Relaxed point defects in TaSnIr (F-43m)

Each is one defect in a periodic cell, named by the atoms that it adds and removes. Nearby atoms may have rearranged, and its site needn't be the most stable one. Unless it was free, the lattice is the bulk crystal's, which may come from another functional.

One Ir vacancy (Ir19Sn20Ta20), relaxed in r2SCAN:
59
Lattice="-3.0968 6.1935 9.2903 6.1935 12.3871 12.3871 6.1935 0 -18.5806" pbc="T T T"
Ir 4.663 1.552 -13.946
Sn 6.195 3.099 -12.375
Sn 9.284 6.19 -12.386
Ir 4.644 4.662 -10.824
Sn 3.098 3.091 -9.289
Ta 3.105 6.201 -9.282
Sn 6.094 6.296 -9.188
Sn 3.196 6.296 -6.296
Sn 6.092 9.188 -6.293
Ta 3.095 3.113 -6.197
Ta 6.185 6.201 -6.202
Ta 9.282 9.292 -6.188
Ir 4.646 4.662 -4.66
Ir 7.731 7.738 -4.663
Sn 3.095 3.099 -3.109
Ta 3.091 6.191 -3.105
Sn 6.191 6.197 -3.092
Ta 6.195 9.292 -3.109
Ta 9.302 12.386 -3.095
Ir 1.554 4.63 -1.536
Ir 4.646 7.743 -1.546
Ir 7.742 10.839 -1.548
Ta 0.003 6.177 -0.002
Sn 3.095 6.2 0.001
Ta 3.098 9.307 0.003
Sn 6.194 9.294 0.006
Ta 6.181 12.386 -0.002
Sn 9.296 12.384 -0.001
Ta 9.3 15.482 0.001
Sn 0.102 2.994 0.1
Ir 1.548 7.742 1.548
Ir 7.744 13.934 1.547
Ir 4.633 10.854 1.554
Ta 0.008 3.09 3.089
Sn 0.002 6.2 3.096
Ta 3.093 6.177 3.098
Sn 3.096 9.284 3.095
Ta 6.202 9.292 3.091
Sn 6.205 12.385 3.095
Ir 1.543 4.63 4.633
Ir 4.643 7.741 4.646
Ir 7.754 17.048 4.639
Ta 0.006 6.191 6.202
Ta 3.087 9.289 6.193
Ta 6.194 12.388 6.184
Sn 6.193 15.487 6.188
Ir 4.645 10.839 7.742
Ir 7.741 13.937 7.74
Ir 1.531 7.745 7.753
Ta -0.008 9.283 9.298
Sn 3.101 9.287 9.293
Ta 3.096 12.388 9.3
Sn 6.196 12.391 9.286
Ta 6.192 15.485 9.302
Ir 1.534 10.822 10.838
Ir 4.656 13.932 10.856
Sn 3.085 12.385 12.389
Ir 4.66 17.015 13.937
Sn 3.092 15.48 15.481
